Relaxed structures: Pd(001) on YOF(0001) (rhombohedral oxyfluoride structure)

The metal film is strained to fit the substrate, and the learned potential PET-MAD placed it. DFT then relaxed the substrate's upper half and the film's two nearest planes, with the rest of the film rigid.

The substrate's slab alone (40 F, 40 O and 40 Y atoms), relaxed in r2SCAN+rVV10:
120
Lattice="5.679 3.2788 0 -9.465 16.3939 0 0 0 30.1361" pbc="T T F"
F 1.892 3.278 5.5
F 5.678 3.277 5.5
F -0.001 6.556 5.5
F 3.785 6.556 5.5
F -1.894 9.835 5.5
F 1.892 9.835 5.5
F -3.787 13.114 5.5
F -0.001 13.114 5.5
F -5.68 16.393 5.5
F -1.894 16.393 5.5
Y 1.892 1.092 6.562
Y -0.001 4.371 6.562
Y 3.785 4.371 6.562
Y -1.894 7.649 6.562
Y 1.892 7.649 6.562
Y -3.787 10.928 6.562
Y -0.001 10.928 6.562
Y -5.68 14.207 6.562
Y -1.894 14.207 6.562
Y -3.787 17.486 6.562
O -0.001 2.185 7.127
O 3.785 2.185 7.127
O -1.894 5.463 7.127
O 1.892 5.464 7.127
O -3.787 8.742 7.127
O -0.001 8.742 7.127
O -5.68 12.021 7.127
O -1.894 12.021 7.127
O -7.573 15.3 7.127
O -3.787 15.3 7.127
O 1.893 1.092 8.813
O 0 4.371 8.813
O 3.786 4.371 8.813
O -1.893 7.65 8.813
O 1.893 7.65 8.813
O -3.786 10.928 8.813
O 0 10.928 8.813
O -5.679 14.207 8.813
O -1.893 14.207 8.813
O -3.786 17.486 8.813
Y 0 2.185 9.375
Y 3.786 2.185 9.375
Y -1.893 5.464 9.375
Y 1.893 5.464 9.375
Y -3.786 8.743 9.375
Y 0 8.743 9.375
Y -5.679 12.021 9.375
Y -1.893 12.021 9.375
Y -7.572 15.3 9.375
Y -3.786 15.3 9.375
F 0 0 10.426
F -1.893 3.279 10.426
F 1.893 3.279 10.426
F -3.786 6.558 10.426
F 0 6.558 10.426
F -5.679 9.836 10.426
F -1.893 9.836 10.426
F -7.572 13.115 10.426
F -3.786 13.115 10.426
F -5.679 16.394 10.426
F 0 2.186 11.783
F 3.786 2.186 11.783
F -1.893 5.465 11.783
F 1.893 5.465 11.783
F -3.786 8.743 11.783
F 0 8.743 11.783
F -5.679 12.022 11.783
F -1.893 12.022 11.783
F -7.572 15.301 11.783
F -3.786 15.301 11.783
Y 1.893 3.278 12.832
Y 5.679 3.278 12.832
Y 0 6.557 12.832
Y 3.786 6.557 12.832
Y -1.893 9.836 12.832
Y 1.893 9.836 12.832
Y -3.786 13.114 12.832
Y 0 13.114 12.832
Y -5.679 16.393 12.832
Y -1.893 16.393 12.832
O 1.892 1.092 13.394
O -0.001 4.371 13.394
O 3.785 4.371 13.394
O -1.894 7.65 13.394
O 1.892 7.65 13.394
O -3.787 10.929 13.394
O -0.001 10.929 13.394
O -5.68 14.207 13.394
O -1.894 14.207 13.394
O -3.787 17.486 13.394
O 1.892 3.278 15.077
O 5.678 3.278 15.077
O -0.001 6.556 15.077
O 3.785 6.556 15.077
O -1.894 9.835 15.077
O 1.892 9.835 15.077
O -3.787 13.114 15.077
O -0.001 13.114 15.077
O -5.68 16.393 15.077
O -1.894 16.393 15.077
Y 1.892 1.092 15.643
Y -0.001 4.371 15.643
Y 3.785 4.371 15.643
Y -1.894 7.649 15.643
Y 1.892 7.649 15.643
Y -3.787 10.928 15.643
Y -0.001 10.928 15.643
Y -5.68 14.207 15.643
Y -1.894 14.207 15.643
Y -3.787 17.486 15.643
F -0.001 2.185 16.704
F 3.785 2.185 16.704
F -1.894 5.464 16.704
F 1.892 5.464 16.704
F -3.787 8.742 16.704
F -0.001 8.742 16.704
F -5.68 12.021 16.704
F -1.894 12.021 16.704
F -7.573 15.3 16.704
F -3.787 15.3 16.704

The strained film alone (60 Pd atoms), relaxed in r2SCAN+rVV10:
60
Lattice="5.679 3.2788 0 -9.465 16.3939 0 0 0 30.1361" pbc="T T F"
Pd 1.031 2.33 19.277
Pd 5.07 3.204 19.277
Pd -1.366 3.86 19.277
Pd 2.672 4.735 19.277
Pd 0.274 6.265 19.277
Pd -2.124 7.795 19.277
Pd 1.915 8.669 19.277
Pd -4.521 9.325 19.277
Pd -0.483 10.199 19.277
Pd -2.881 11.729 19.277
Pd -5.279 13.259 19.277
Pd -1.24 14.134 19.277
Pd -7.676 14.789 19.277
Pd -3.638 15.664 19.277
Pd -6.036 17.194 19.277
Pd -0.99 1.893 21.063
Pd 3.048 2.767 21.063
Pd 0.65 4.297 21.063
Pd -1.747 5.827 21.063
Pd 2.291 6.702 21.063
Pd -4.145 7.357 21.063
Pd -0.107 8.232 21.063
Pd -2.505 9.762 21.063
Pd -4.902 11.292 21.063
Pd -0.864 12.166 21.063
Pd -7.3 12.822 21.063
Pd -3.262 13.696 21.063
Pd -5.66 15.226 21.063
Pd -8.057 16.757 21.063
Pd -4.019 17.631 21.063
Pd 1.027 2.329 22.862
Pd 5.066 3.204 22.862
Pd -1.371 3.859 22.862
Pd 2.668 4.734 22.862
Pd 0.27 6.264 22.862
Pd -2.128 7.794 22.862
Pd 1.911 8.668 22.862
Pd -4.526 9.324 22.862
Pd -0.487 10.198 22.862
Pd -2.885 11.728 22.862
Pd -5.283 13.258 22.862
Pd -1.244 14.133 22.862
Pd -7.681 14.788 22.862
Pd -3.642 15.663 22.862
Pd -6.04 17.193 22.862
Pd -0.992 1.892 24.808
Pd 3.046 2.766 24.808
Pd 0.649 4.296 24.808
Pd -1.749 5.827 24.808
Pd 2.289 6.701 24.808
Pd -4.147 7.357 24.808
Pd -0.109 8.231 24.808
Pd -2.506 9.761 24.808
Pd -4.904 11.291 24.808
Pd -0.866 12.165 24.808
Pd -7.302 12.821 24.808
Pd -3.264 13.696 24.808
Pd -5.661 15.226 24.808
Pd -8.059 16.756 24.808
Pd -4.021 17.63 24.808
